Relaxed structures from a DFT study of one Ta atom on free-standing monolayer h-BN with a Stone-Wales defect

They can include metastable forms and reference structures, such as a clean host or a free molecule. Learned potentials proposed many of the starting structures, and made any amorphous part.

A slab (B36N36Ta, net moment 3 μB), relaxed in r2SCAN+rVV10:
73
Lattice="14.9964 0 0 -7.4982 12.9873 0 0 0 14" pbc="T T F"
N 3.135 8.273 5.614
N 1.891 6.121 5.705
N 4.398 6.115 5.699
B 0.638 6.843 5.746
B 3.143 6.834 5.654
N 0.633 8.287 5.694
B 1.886 9.005 5.656
B 4.386 8.982 5.695
N 1.883 10.451 5.711
B 4.401 4.675 5.797
B 5.651 6.834 5.761
N 5.647 8.275 5.763
B -0.617 9.01 5.787
N 4.368 10.414 5.79
N -0.621 10.454 5.803
B 0.634 11.173 5.78
B 3.134 11.165 5.823
B 6.894 0.35 5.894
N 6.905 1.792 5.924
B 5.651 2.514 5.919
N 3.15 3.961 5.884
N 5.653 3.955 5.856
B 1.902 4.689 5.865
B 6.905 4.673 5.893
N -0.61 6.126 5.876
N 6.902 6.115 5.864
B -1.86 6.847 5.918
N -1.866 8.292 5.882
B -1.87 11.176 5.921
N -1.856 12.618 5.928
N 0.644 12.616 5.855
B 9.393 0.345 5.971
N 4.399 1.8 6.012
B 8.161 2.508 5.993
N 8.155 3.951 5.992
N -3.103 6.119 6.009
N 9.399 6.112 6.03
B 8.149 6.836 5.977
B 10.642 6.842 6.033
B -3.115 9.014 6.002
B 6.889 8.993 5.989
N -3.124 10.459 6.044
N 3.138 12.61 6
B 4.401 0.355 6.064
N 9.414 1.786 6.083
B 3.152 2.531 6.091
N 0.661 3.992 6.076
B -0.6 4.695 6.061
B 9.406 4.667 6.057
B 11.9 4.677 6.122
N -4.359 8.287 6.074
N 8.143 8.277 6.065
B 10.672 2.497 6.247
N 10.657 3.944 6.169
N -1.844 3.966 6.221
B 9.386 9.007 6.193
N 6.863 10.412 6.221
B 5.579 11.074 6.173
B -4.367 11.179 6.276
N -4.329 12.632 6.306
B 11.859 0.31 6.365
N -5.615 10.442 6.439
N 1.925 1.849 6.46
N 11.922 1.772 6.496
B 0.706 2.634 6.546
B 13.16 2.566 6.608
N 5.491 12.443 6.587
B 8.066 11.083 6.746
B 2.017 0.416 6.769
N -0.531 2.112 7.086
B 6.524 12.738 7.483
N -0.4 0.958 7.847
Ta -6.624 12.536 8.386

A slab (B36N36Ta, net moment 3 μB), relaxed in r2SCAN+rVV10:
73
Lattice="14.9964 0 0 -7.4982 12.9873 0 0 0 14" pbc="T T F"
N 4.315 10.364 5.342
N 5.603 8.199 5.395
B 4.344 8.927 5.37
N 3.094 8.238 5.474
B 6.854 8.9 5.495
N 6.817 10.322 5.505
B 5.554 11.029 5.484
B 3.108 11.138 5.536
B 5.623 6.775 5.585
B 1.853 8.988 5.562
N 1.851 10.433 5.567
N 4.371 6.081 5.702
N 6.883 6.07 5.713
B 3.122 6.817 5.676
N 8.115 8.233 5.698
N 0.602 8.284 5.697
B 0.609 11.161 5.718
N 3.163 12.578 5.742
B 8.133 6.789 5.757
N -1.9 8.289 5.836
B -0.65 9.011 5.755
N -0.651 10.453 5.754
N 5.629 12.423 5.784
N 0.638 12.599 5.835
B 9.407 0.315 5.861
B 11.944 0.272 5.916
B 6.896 4.637 5.887
N 1.879 6.141 5.905
N 9.385 6.081 5.892
B 10.615 6.831 5.922
B -1.888 6.853 5.947
B 0.618 6.856 5.872
N -4.406 8.285 5.89
B -3.153 9.007 5.861
B 9.329 9.001 5.864
N -3.16 10.446 5.864
B -1.904 11.178 5.865
B 6.883 0.333 5.966
N 6.893 1.773 6.039
N 9.426 1.754 5.988
B 8.159 2.477 5.999
N 5.641 3.936 6.007
N 8.153 3.919 5.96
B 9.406 4.634 5.971
B 4.395 4.669 5.982
N -3.125 6.113 6
N -0.632 6.149 6.021
N -5.717 10.476 5.999
B 7.93 11.092 5.981
B -4.403 11.183 5.979
N -1.881 12.62 5.988
B 5.636 2.497 6.141
B 10.695 2.458 6.083
N 10.665 3.913 6.077
B 11.895 4.667 6.119
B 4.362 0.349 6.191
N 11.972 1.722 6.178
N -4.361 12.598 6.161
N -1.844 3.967 6.305
N 3.155 4.002 6.284
B -0.617 4.74 6.293
B 1.915 4.758 6.262
B 6.957 12.577 6.318
N 4.377 1.805 6.364
B 13.179 2.517 6.444
N 0.663 4.117 6.543
B 3.195 2.604 6.635
N -0.518 2.019 6.878
B 0.691 2.774 6.95
N -0.119 0.704 6.994
N 1.97 2.08 7.286
Ta -5.91 12.872 7.43
B 2.155 1.447 8.658

A slab (B36N36Ta, net moment 1 μB), relaxed in r2SCAN+rVV10:
73
Lattice="14.9964 0 0 -7.4982 12.9873 0 0 0 14" pbc="T T F"
Ta -6.363 11.686 5.769
N 1.969 1.998 6.38
B 0.748 2.724 6.54
N 0.664 4.132 6.549
B 3.203 2.631 6.6
B 1.732 0.608 6.718
N 3.186 4.069 6.673
B 1.927 4.803 6.685
N 4.395 1.835 6.862
N -0.362 1.902 6.922
B -0.603 4.747 6.854
B 5.659 2.527 7.024
N -1.797 3.931 7.033
B 4.419 4.724 6.971
N -0.639 6.184 7.011
N 1.885 6.207 6.955
B 4.303 0.407 7.081
B 13.273 2.454 7.138
N 5.663 3.97 7.054
B 0.614 6.901 7.072
N 0.277 0.659 7.242
N 6.905 1.798 7.193
B 11.935 4.654 7.196
N -3.112 6.118 7.245
N 4.382 6.136 7.219
B -1.891 6.884 7.188
B 3.126 6.868 7.227
N -4.532 12.715 7.192
B 6.86 0.363 7.287
B 8.182 2.491 7.279
N 8.174 3.933 7.288
N 10.699 3.913 7.296
B 9.432 4.639 7.34
B 6.913 4.658 7.26
N -1.927 8.333 7.297
N 0.586 8.326 7.289
B -0.671 9.049 7.331
N -1.937 12.661 7.259
N 12.023 1.72 7.395
N 9.448 1.766 7.376
B 10.736 2.458 7.354
N 6.888 6.087 7.45
N 9.4 6.089 7.427
B 10.628 6.838 7.387
B -3.183 9.058 7.397
N -3.218 10.517 7.413
N -0.684 10.492 7.401
B -1.944 11.22 7.358
B -4.481 11.27 7.447
N 0.621 12.627 7.434
B 9.412 0.328 7.485
B 5.62 6.798 7.494
N -4.417 8.303 7.461
N 3.084 8.27 7.519
B 1.839 9.016 7.474
B 0.587 11.188 7.476
B 8.138 6.794 7.55
B 9.317 8.996 7.626
N 1.831 10.454 7.593
B 11.982 0.27 7.661
N -5.751 10.494 7.652
N 3.168 12.587 7.663
N 5.576 8.193 7.805
N 8.108 8.227 7.75
B 4.321 8.932 7.794
B 3.092 11.142 7.755
B 7.122 12.57 7.787
N 5.663 12.438 7.932
B 6.824 8.873 7.96
N 4.286 10.356 7.973
B 7.916 11.102 7.999
B 5.533 11.016 8.103
N 6.775 10.26 8.231

A slab (B36N36Ta, net moment 3 μB), relaxed in r2SCAN+rVV10:
73
Lattice="14.9964 0 0 -7.4982 12.9873 0 0 0 14" pbc="T T F"
B 7.308 11.062 5.845
Ta -6.148 12.282 6.03
B 6.604 12.699 6.035
N -0.085 0.818 6.211
N 6.442 10.182 6.483
N 5.327 12.391 6.621
B 5.312 10.983 6.927
N -0.428 1.95 6.975
B 6.776 8.936 7.137
N -5.465 10.571 7.136
B 11.828 0.291 7.154
N 11.939 1.76 7.178
B 13.211 2.504 7.179
N 8.119 8.354 7.225
B 9.399 9.123 7.238
B 10.694 2.508 7.426
N -1.815 3.941 7.482
N 10.675 3.962 7.452
B 9.423 4.705 7.537
B 11.925 4.684 7.497
N 9.405 6.16 7.477
B 8.152 6.903 7.473
B 10.654 6.886 7.499
N -4.356 8.34 7.48
N 9.437 1.805 7.643
B 0.713 2.571 7.606
N -3.089 6.137 7.577
B -4.276 11.18 7.619
N 8.178 3.983 7.681
B -0.588 4.68 7.735
N 6.917 6.155 7.698
N 5.614 8.265 7.697
B -3.095 9.025 7.709
N 4.29 10.389 7.687
N 3.136 12.609 7.656
B 1.978 0.39 7.767
B 9.414 0.364 7.788
B 8.192 2.539 7.76
B 6.932 4.711 7.794
B -1.847 6.851 7.759
N -1.852 8.293 7.849
N -3.053 10.465 7.826
B 3.101 11.169 7.85
N -4.28 12.646 7.806
N 1.921 1.814 7.905
N 6.943 1.821 7.934
N 0.666 3.975 7.887
N -0.602 6.12 7.872
B 5.653 6.842 7.854
B 4.356 8.966 7.863
B 4.464 0.384 7.965
B 6.938 0.377 7.996
B 5.695 2.546 8
N 5.687 3.986 7.976
B -0.609 9.011 8.031
B -1.823 11.187 7.988
N -1.806 12.638 8.011
N 0.677 12.635 8.002
N 4.439 1.819 8.054
B 3.179 2.532 8.051
N 3.17 3.968 8.109
B 1.909 4.683 8.078
B 4.425 4.689 8.069
N 4.413 6.126 8.078
B 0.641 6.837 8.065
B 3.149 6.832 8.148
N 0.636 8.282 8.131
N 3.133 8.27 8.142
N -0.591 10.459 8.081
N 1.883 10.455 8.117
B 0.651 11.188 8.087
N 1.896 6.118 8.154
B 1.886 9.005 8.155

A slab (B36N36Ta, net moment 3 μB), relaxed in r2SCAN+rVV10:
73
Lattice="14.9964 0 0 -7.4982 12.9873 0 0 0 14" pbc="T T F"
B -7.163 12.794 5.706
Ta 13.634 0.785 5.875
N -6.591 12.462 6.942
N -0.701 1.997 7.284
N 5.415 12.592 7.282
B 1.944 0.347 7.506
B 8.168 11.128 7.505
N 1.851 1.797 7.592
B 0.593 2.557 7.56
N 6.866 10.482 7.591
B 5.579 11.192 7.56
B 11.774 0.354 7.725
B 13.076 2.61 7.724
N 11.836 1.822 7.772
B 3.086 2.526 7.857
N 0.601 3.98 7.885
N 3.093 3.973 7.939
N 5.602 8.319 7.94
B 6.851 9.048 7.857
N 4.35 10.474 7.888
N 4.34 1.816 8.014
B 10.587 2.544 8.002
N -1.916 4.009 8.044
B -0.648 4.706 8.032
B 1.846 4.701 7.97
B 4.341 4.7 8.015
N 4.346 6.147 8.032
B 5.596 6.875 8.016
N 8.094 8.317 8.014
B 4.348 9.035 7.972
N -5.635 10.457 7.954
B -4.388 11.189 8.042
B 3.097 11.192 8.035
N -4.377 12.636 7.955
N 3.066 12.639 8.047
B 4.356 0.376 8.088
B 9.33 0.376 8.149
N 9.341 1.821 8.11
B 5.588 2.54 8.092
B 8.089 2.543 8.148
N 5.592 3.982 8.061
N 8.09 3.985 8.131
N 10.59 3.984 8.109
B 6.84 4.707 8.092
B 9.339 4.707 8.148
B 11.835 4.716 8.147
N 1.848 6.143 8.082
N 6.843 6.15 8.061
B 3.098 6.868 8.067
B 8.09 6.874 8.092
N 3.1 8.312 8.083
B 9.349 9.024 8.087
B 6.842 0.377 8.228
N 6.84 1.82 8.175
N -0.648 6.144 8.173
N -3.156 6.152 8.243
N 9.34 6.151 8.175
B -1.9 6.865 8.246
B 0.601 6.866 8.161
B 10.59 6.87 8.227
N -4.403 8.31 8.232
N 0.602 8.309 8.222
B 1.851 9.03 8.163
N -3.15 10.474 8.228
N 1.852 10.474 8.176
B 0.601 11.196 8.249
N -1.902 12.642 8.233
N 0.59 12.641 8.245
N -1.9 8.309 8.293
B -3.151 9.03 8.262
B -0.648 9.03 8.277
N -0.649 10.475 8.294
B -1.899 11.198 8.263

A slab (B36N36Ta, net moment 3 μB), relaxed in r2SCAN+rVV10:
73
Lattice="14.9964 0 0 -7.4982 12.9873 0 0 0 14" pbc="T T F"
B 3.075 6.842 5.248
N 3.061 8.28 5.206
B 1.81 9.007 5.248
B 4.344 4.69 5.35
N 1.826 6.131 5.322
N 4.332 6.128 5.255
N 6.838 6.132 5.34
B 5.582 6.843 5.286
N 0.561 8.291 5.3
N 5.57 8.282 5.302
B 4.308 8.989 5.26
N 4.287 10.422 5.334
N 1.803 10.451 5.272
B 0.558 11.18 5.331
B 3.048 11.166 5.348
B 6.825 0.363 5.421
B 9.314 0.354 5.42
N 6.844 1.805 5.429
B 8.095 2.523 5.435
N 5.596 3.971 5.381
N 8.094 3.967 5.425
B 6.844 4.688 5.372
B 0.572 6.849 5.356
B 8.085 6.853 5.416
B -0.688 9.019 5.376
B 6.815 8.993 5.444
N -0.692 10.462 5.381
N 0.568 12.623 5.358
N 9.344 1.797 5.478
B 5.598 2.53 5.477
N 3.099 3.981 5.456
B 1.848 4.699 5.465
B 9.343 4.684 5.478
N -3.171 6.132 5.529
N -0.674 6.128 5.461
N 9.334 6.131 5.468
B -1.925 6.857 5.48
B 10.576 6.863 5.512
N -4.434 8.313 5.541
N -1.937 8.303 5.45
N 8.076 8.302 5.464
B -3.185 9.037 5.527
B -1.935 11.191 5.499
N -1.92 12.632 5.502
N 3.051 12.609 5.457
B 10.599 2.509 5.59
N 0.608 3.987 5.634
N 10.592 3.956 5.56
B -0.658 4.689 5.592
B 11.837 4.685 5.586
B 9.313 9.045 5.562
N 6.794 10.432 5.593
N -3.192 10.482 5.594
B 5.502 11.115 5.606
B 11.782 0.315 5.727
B 4.349 0.371 5.715
N 4.361 1.82 5.65
B 3.124 2.561 5.71
N -1.907 3.959 5.675
N -5.703 10.504 5.7
N 11.849 1.775 5.752
B 13.1 2.519 5.844
B -4.428 11.225 5.795
B 8.025 11.187 5.755
B 0.657 2.584 5.949
N 5.443 12.497 5.959
N -4.367 12.649 6.015
N -0.604 1.875 6.101
N 1.915 1.888 6.078
B 2.091 0.51 6.616
Ta 14.622 0.077 6.819
N 1.52 0.239 7.915
B 0.548 0.091 8.794

A slab (B36N36Ta, net moment 3 μB), relaxed in r2SCAN+rVV10:
73
Lattice="14.9964 0 0 -7.4982 12.9873 0 0 0 14" pbc="T T F"
Ta -6.638 12.526 5.61
N -0.408 0.953 6.15
B 6.523 12.735 6.536
N -0.533 2.113 6.903
B 2.018 0.417 7.211
B 8.064 11.084 7.262
B 0.707 2.636 7.433
B 13.161 2.567 7.39
N 5.497 12.447 7.442
N 11.924 1.774 7.513
N 1.927 1.852 7.516
N -5.615 10.444 7.556
B 11.863 0.313 7.653
B -4.365 11.181 7.707
N -4.327 12.634 7.671
B 10.674 2.499 7.762
N 10.659 3.946 7.839
N -1.841 3.969 7.772
B 9.388 9.009 7.809
N 6.866 10.414 7.801
B 4.403 0.358 7.911
N 9.416 1.788 7.924
B 3.154 2.534 7.886
N 0.664 3.995 7.901
B -0.597 4.698 7.922
B 11.902 4.679 7.877
N -4.357 8.29 7.921
N 8.146 8.279 7.949
N -3.122 10.461 7.933
B 5.583 11.077 7.854
B 9.395 0.348 8.034
N 4.401 1.802 7.964
B 8.163 2.511 8.01
N 8.157 3.953 8.018
B 9.408 4.669 7.953
N -3.101 6.122 7.986
N 9.401 6.114 7.981
B 8.151 6.838 8.037
B 10.645 6.844 7.968
B -3.112 9.016 7.981
B 6.892 8.995 8.03
N -1.854 12.621 8.047
N 3.141 12.613 8.015
B 6.896 0.352 8.091
N 6.907 1.794 8.068
B 5.653 2.517 8.069
N 3.152 3.964 8.097
N 5.655 3.957 8.141
B 1.905 4.692 8.115
B 6.907 4.675 8.114
N -0.607 6.129 8.106
N 6.904 6.117 8.15
B -1.858 6.85 8.067
N -1.864 8.294 8.098
B -1.868 11.178 8.055
N 0.646 12.618 8.137
B 4.403 4.677 8.195
B 0.641 6.846 8.237
B -0.614 9.013 8.193
N 4.371 10.417 8.232
N -0.618 10.456 8.176
B 0.636 11.175 8.21
B 3.137 11.168 8.19
N 1.893 6.123 8.28
N 4.4 6.116 8.303
B 3.145 6.836 8.342
B 5.653 6.836 8.252
N 0.635 8.29 8.291
N 5.65 8.277 8.256
B 1.888 9.007 8.34
B 4.389 8.984 8.321
N 1.885 10.453 8.289
N 3.136 8.275 8.39

A slab (B36N36Ta, net moment 5 μB), relaxed in r2SCAN+rVV10:
73
Lattice="14.9964 0 0 -7.4982 12.9873 0 0 0 14" pbc="T T F"
Ta 14.434 0.019 5.556
N -0.578 1.89 6.228
B 13.175 2.531 6.632
B 0.652 2.55 6.656
N -1.859 3.974 6.741
N 0.638 3.99 6.728
B -0.615 4.707 6.74
B 6.853 8.942 6.728
N 6.822 10.38 6.725
N 3.134 3.965 6.834
B 1.885 4.694 6.809
B 11.889 4.69 6.843
N -0.63 6.148 6.827
N 1.87 6.133 6.848
N 4.372 6.108 6.829
N 6.883 6.104 6.807
N 9.385 6.114 6.848
B 5.622 6.81 6.801
B 8.133 6.828 6.799
N 5.604 8.247 6.777
N 8.121 8.276 6.75
B 8.026 11.177 6.772
N 11.963 1.76 6.945
N 5.639 3.95 6.929
N 8.149 3.944 6.945
N 10.655 3.94 6.896
B 4.384 4.669 6.862
B 6.892 4.662 6.893
B 9.398 4.665 6.897
N -3.126 6.139 6.872
B 3.12 6.834 6.858
B -1.882 6.871 6.888
B 0.62 6.861 6.88
B 10.619 6.864 6.878
N -4.397 8.316 6.916
N 3.108 8.274 6.909
B 4.356 8.97 6.881
B 9.348 9.048 6.857
N -5.68 10.509 6.92
N 1.874 1.826 6.971
B 3.13 2.529 6.963
B 10.682 2.493 6.981
N -1.895 8.315 6.976
N 0.613 8.302 6.976
B -3.151 9.045 7.006
B -0.64 9.027 7.033
B 1.866 9.01 7.003
N 4.348 10.406 7.001
B 5.593 11.077 7.015
N 4.378 1.808 7.125
N 6.897 1.794 7.112
N 9.424 1.784 7.09
B 5.636 2.512 7.057
B 8.157 2.504 7.052
N -3.167 10.488 7.126
N -0.64 10.468 7.134
N 1.872 10.453 7.113
B 3.127 11.159 7.132
B 9.419 0.343 7.163
B 11.971 0.328 7.195
B 4.353 0.366 7.244
B 6.884 0.353 7.17
B -4.431 11.229 7.173
B -1.899 11.191 7.172
B 0.62 11.178 7.154
N -1.881 12.632 7.206
N 0.651 12.621 7.179
N 3.193 12.607 7.209
N 5.74 12.497 7.347
N -4.414 12.659 7.398
B 1.875 0.505 7.619
B 7.293 12.63 7.683
N 0.73 0.213 8.444

A slab (B36N36Ta, net moment 3 μB), relaxed in r2SCAN+rVV10:
73
Lattice="14.9964 0 0 -7.4982 12.9873 0 0 0 14" pbc="T T F"
N 5.61 3.966 5.848
B 4.36 4.691 5.805
N 1.842 6.141 5.847
N 4.349 6.131 5.757
B 3.092 6.849 5.794
B 5.601 6.842 5.808
N 3.078 8.287 5.827
N 3.11 3.98 5.866
B 1.858 4.706 5.93
B 6.862 4.685 5.874
N 6.856 6.129 5.859
B 0.588 6.86 5.929
N 0.578 8.303 5.941
N 5.589 8.282 5.863
B 1.828 9.015 5.906
B 4.326 8.99 5.898
N 6.86 1.804 6.006
B 5.614 2.527 5.977
B 8.114 2.521 6
N 8.111 3.963 5.953
B 9.362 4.682 6.013
N -0.66 6.145 6.009
N 9.352 6.128 6.026
B 8.103 6.848 5.994
N 4.306 10.42 6.031
N 1.823 10.457 5.967
B 0.575 11.183 6.034
B 3.071 11.17 6.031
N 0.591 12.625 6.048
B 6.845 0.362 6.07
B 9.343 0.354 6.072
N 4.368 1.815 6.122
N 9.362 1.797 6.066
B 10.621 2.512 6.118
B 3.135 2.561 6.093
N 0.616 4.003 6.095
N 10.611 3.958 6.083
B -0.649 4.703 6.083
B 11.858 4.686 6.106
N -3.152 6.135 6.085
B -1.911 6.867 6.066
B 10.595 6.858 6.092
N -1.922 8.314 6.106
N 8.091 8.287 6.132
B -0.671 9.026 6.05
B 6.827 8.975 6.095
N -0.679 10.468 6.092
N 3.087 12.612 6.116
B 11.839 0.341 6.226
N 11.874 1.785 6.211
B 13.137 2.511 6.243
N -1.887 3.966 6.155
N -4.411 8.304 6.185
B -3.172 9.039 6.222
B -1.927 11.192 6.218
N -1.905 12.634 6.181
Ta 7.455 12.892 6.16
B 4.363 0.378 6.323
N -0.591 1.843 6.346
B 0.629 2.588 6.324
B 9.338 9.019 6.307
N -3.188 10.488 6.35
B 5.529 11.105 6.274
N 5.544 12.542 6.323
N 1.911 1.881 6.424
N 6.788 10.386 6.423
B -4.432 11.207 6.623
N -5.677 10.432 6.656
N -4.359 12.684 6.727
B 2.09 0.635 7.159
B 7.964 10.851 7.177
N 1.056 0.272 8.052
B -6.896 12.009 8.243

A slab (B36N36Ta, net moment 1 μB), relaxed in r2SCAN+rVV10:
73
Lattice="14.9964 0 0 -7.4982 12.9873 0 0 0 14" pbc="T T F"
B 7.99 11.154 6.021
B 7.237 12.618 5.973
B 5.535 11.02 6.112
N 5.706 12.463 6.114
N 6.798 10.304 6.156
N 4.289 10.354 6.198
N -5.699 10.493 6.345
B 11.99 0.281 6.412
N 8.128 8.24 6.431
B 4.336 8.94 6.422
B 6.851 8.89 6.35
B 3.094 11.139 6.372
N 3.183 12.585 6.434
N 5.598 8.217 6.46
B 9.347 9.031 6.458
N 1.837 10.451 6.542
B 9.422 0.326 6.605
B 8.159 6.806 6.602
N -4.395 8.303 6.63
B -4.497 11.249 6.642
B 0.592 11.184 6.644
N 12.028 1.718 6.68
N 9.459 1.765 6.7
B 10.741 2.46 6.724
N 6.908 6.097 6.716
N 9.416 6.091 6.68
B 5.642 6.807 6.699
B 10.645 6.843 6.71
N 3.098 8.273 6.662
B 1.849 9.014 6.678
B -3.17 9.058 6.71
N -3.213 10.518 6.712
N -0.675 10.487 6.728
N 0.631 12.625 6.662
B 6.867 0.359 6.792
B 8.195 2.492 6.797
N 8.189 3.934 6.804
N 10.71 3.911 6.787
B 9.446 4.643 6.755
N -3.096 6.112 6.842
N -1.911 8.328 6.816
N 0.599 8.32 6.846
B -0.66 9.044 6.797
B -1.94 11.214 6.758
N -1.929 12.658 6.824
N 6.92 1.796 6.871
B 11.949 4.648 6.881
B 6.932 4.663 6.851
N 4.399 6.137 6.924
B -1.877 6.879 6.908
B 3.14 6.864 6.917
N -4.535 12.714 6.897
B 4.303 0.398 6.967
N 0.252 0.519 7.018
B 13.278 2.434 6.951
B 5.679 2.526 7.023
N -1.783 3.916 7.032
N 5.679 3.969 7.024
B 0.625 6.891 7.033
B 1.785 0.612 7.125
N 4.413 1.833 7.144
B 4.438 4.72 7.112
N -0.625 6.17 7.074
N 1.895 6.192 7.139
N -0.372 1.853 7.198
B -0.591 4.73 7.195
B 1.937 4.779 7.344
B 3.23 2.621 7.36
B 0.749 2.69 7.434
N 0.68 4.096 7.44
N 3.198 4.052 7.354
N 1.984 1.964 7.478
Ta 6.876 11.778 8.027

A slab (B36N36Ta, net moment 3 μB), relaxed in r2SCAN+rVV10:
73
Lattice="14.9964 0 0 -7.4982 12.9873 0 0 0 14" pbc="T T F"
B 7.072 11.07 5.505
B 6.413 12.699 6.099
N 6.453 10.224 6.523
N 5.104 12.36 6.542
N -0.235 0.673 6.599
Ta -6.565 11.997 6.619
B 5.248 10.976 6.953
N -0.457 1.899 7.215
B 6.785 8.966 7.213
B 11.745 0.278 7.268
N 11.925 1.746 7.376
B 13.198 2.492 7.393
N 8.125 8.373 7.41
B 2.264 0.475 7.505
B 0.767 2.563 7.631
B 9.401 9.115 7.587
N -5.512 10.565 7.643
N 2.04 1.864 7.749
B 10.696 2.506 7.68
N -1.807 3.933 7.673
N 10.685 3.964 7.696
B 11.936 4.683 7.715
N 9.416 6.171 7.698
B 8.161 6.917 7.658
B 9.436 4.714 7.781
N -3.077 6.138 7.813
B 10.668 6.889 7.75
N -4.349 8.344 7.791
N 5.617 8.286 7.758
N 4.276 10.387 7.775
B -0.568 4.669 7.889
N 6.93 6.171 7.866
N 3.116 12.604 7.885
N 9.449 1.81 7.958
N 0.7 3.966 7.95
N 8.197 3.995 7.955
B 6.953 4.73 8.028
B -1.836 6.85 8.007
B 5.667 6.866 7.978
B 4.356 8.968 7.96
B -4.27 11.218 8.001
B 3.091 11.161 8.029
B 9.416 0.369 8.11
B 3.241 2.57 8.148
B 8.211 2.552 8.093
N -0.589 6.11 8.069
B -3.094 9.034 8.056
N -4.203 12.681 8.109
N 5.716 4.01 8.229
B 1.934 4.688 8.174
N 4.434 6.151 8.228
B 0.653 6.834 8.247
N -1.848 8.293 8.156
N -3.06 10.476 8.221
N 4.482 1.85 8.34
N 6.974 1.837 8.326
B 5.729 2.57 8.322
N 3.203 3.997 8.253
B 4.455 4.716 8.26
N 1.911 6.121 8.287
B 3.163 6.839 8.288
N 3.144 8.274 8.286
B -0.602 9.011 8.332
B 4.506 0.405 8.364
B 6.962 0.39 8.428
N 0.645 8.277 8.361
B 1.894 9.001 8.357
N 1.891 10.45 8.359
N -0.584 10.458 8.445
B -1.817 11.196 8.408
B 0.66 11.188 8.424
N 0.695 12.64 8.389
N -1.776 12.647 8.495

A slab (B36N36Ta, net moment 5 μB), relaxed in r2SCAN+rVV10:
73
Lattice="14.9964 0 0 -7.4982 12.9873 0 0 0 14" pbc="T T F"
Ta 0.435 1.497 5.741
N 6.784 10.243 6.711
B 7.164 12.604 6.678
B 5.542 10.997 6.794
B 7.947 11.08 6.768
N 5.652 12.42 6.799
B 6.834 8.86 6.99
N 4.297 10.333 6.995
B 11.987 0.229 7.105
N 8.116 8.205 7.124
N -5.735 10.466 7.076
N 5.587 8.183 7.193
B 4.335 8.919 7.204
B 9.327 8.995 7.164
B 3.095 11.112 7.155
N 3.164 12.557 7.179
B 9.412 0.297 7.347
B 8.147 6.778 7.325
N -4.409 8.276 7.346
N 1.832 10.425 7.332
N 9.448 1.74 7.43
N 12.019 1.692 7.377
B 10.731 2.432 7.435
N 9.407 6.063 7.404
B 10.633 6.818 7.429
B -3.186 9.032 7.443
N -3.233 10.492 7.447
B -4.521 11.223 7.38
B 0.585 11.158 7.413
N 0.619 12.598 7.418
B 6.857 0.333 7.55
B 8.186 2.465 7.543
N 8.18 3.908 7.55
N 10.702 3.886 7.5
B 9.436 4.617 7.481
N 6.898 6.069 7.468
B 5.634 6.786 7.468
N 3.094 8.254 7.475
B 1.844 8.993 7.482
N -0.689 10.462 7.489
B -1.956 11.188 7.507
N 6.911 1.771 7.633
B 13.244 2.426 7.62
B 6.923 4.638 7.616
B 11.936 4.628 7.602
N -3.106 6.089 7.572
N -1.925 8.305 7.569
N 0.589 8.299 7.644
B -0.671 9.021 7.568
N -1.94 12.632 7.581
B 4.295 0.37 7.733
N 0.279 0.486 7.695
N 4.395 6.119 7.743
B -1.89 6.857 7.662
B 3.137 6.85 7.739
N -4.539 12.681 7.658
N -0.347 1.842 7.797
B 5.674 2.502 7.805
N -1.792 3.897 7.759
N 5.672 3.945 7.817
B 0.616 6.874 7.841
B 1.777 0.584 7.855
N 4.407 1.807 7.931
B 4.435 4.702 7.929
N -0.637 6.15 7.859
B -0.604 4.714 7.973
N 1.889 6.179 7.973
B 0.765 2.692 8.148
N 1.98 1.946 8.23
B 3.232 2.604 8.15
N 3.193 4.034 8.183
B 1.933 4.769 8.177
N 0.667 4.088 8.259

A slab (B36N36Ta, net moment 3 μB), relaxed in r2SCAN+rVV10:
73
Lattice="14.9964 0 0 -7.4982 12.9873 0 0 0 14" pbc="T T F"
B 4.367 0.366 5.845
B 6.862 0.366 5.83
B 9.359 0.366 5.83
B 11.854 0.366 5.844
N 4.363 1.809 5.845
N 6.861 1.809 5.834
N 9.36 1.809 5.834
N 11.858 1.809 5.844
B 0.612 2.537 5.848
B 3.115 2.535 5.845
B 5.612 2.531 5.838
B 8.111 2.53 5.834
B 10.609 2.531 5.837
B 13.106 2.535 5.844
N -1.888 3.976 5.831
N 0.612 3.977 5.828
N 3.113 3.976 5.832
N 5.612 3.973 5.835
N 8.111 3.973 5.835
N 10.609 3.973 5.834
B -0.638 4.697 5.826
B 1.863 4.697 5.827
B 4.363 4.696 5.832
B 6.861 4.694 5.835
B 9.36 4.694 5.834
B 11.859 4.696 5.83
N -3.137 6.138 5.826
N -0.637 6.139 5.82
N 1.862 6.139 5.821
N 4.361 6.138 5.827
N 6.861 6.137 5.835
N 9.36 6.137 5.834
B -1.887 6.859 5.821
B 0.612 6.86 5.819
B 3.112 6.859 5.823
B 5.611 6.858 5.832
B 8.111 6.858 5.838
B 10.61 6.858 5.83
N -4.385 8.3 5.831
N -1.886 8.302 5.82
N 0.612 8.302 5.816
N 3.111 8.302 5.821
N 5.609 8.3 5.832
N 8.111 8.301 5.845
B -3.135 9.022 5.826
B -0.637 9.023 5.818
B 1.862 9.024 5.819
B 4.36 9.022 5.827
B 6.859 9.019 5.845
B 9.363 9.019 5.845
N -3.134 10.465 5.827
N -0.637 10.466 5.82
N 1.861 10.466 5.82
N 4.359 10.465 5.828
B -4.381 11.185 5.848
B -1.885 11.188 5.826
B 0.612 11.188 5.821
B 3.109 11.188 5.826
B 5.605 11.185 5.849
N -1.884 12.631 5.831
N 0.612 12.631 5.826
N 3.109 12.631 5.831
B 1.88 0.376 5.912
B 14.341 0.376 5.912
N -0.64 1.817 5.855
N 1.864 1.817 5.856
N -5.63 10.46 5.855
N 6.855 10.461 5.856
B 8.111 11.168 5.912
N -6.886 12.631 5.892
N -4.378 12.629 5.855
N 5.602 12.629 5.855
Ta -6.894 12.636 8.184
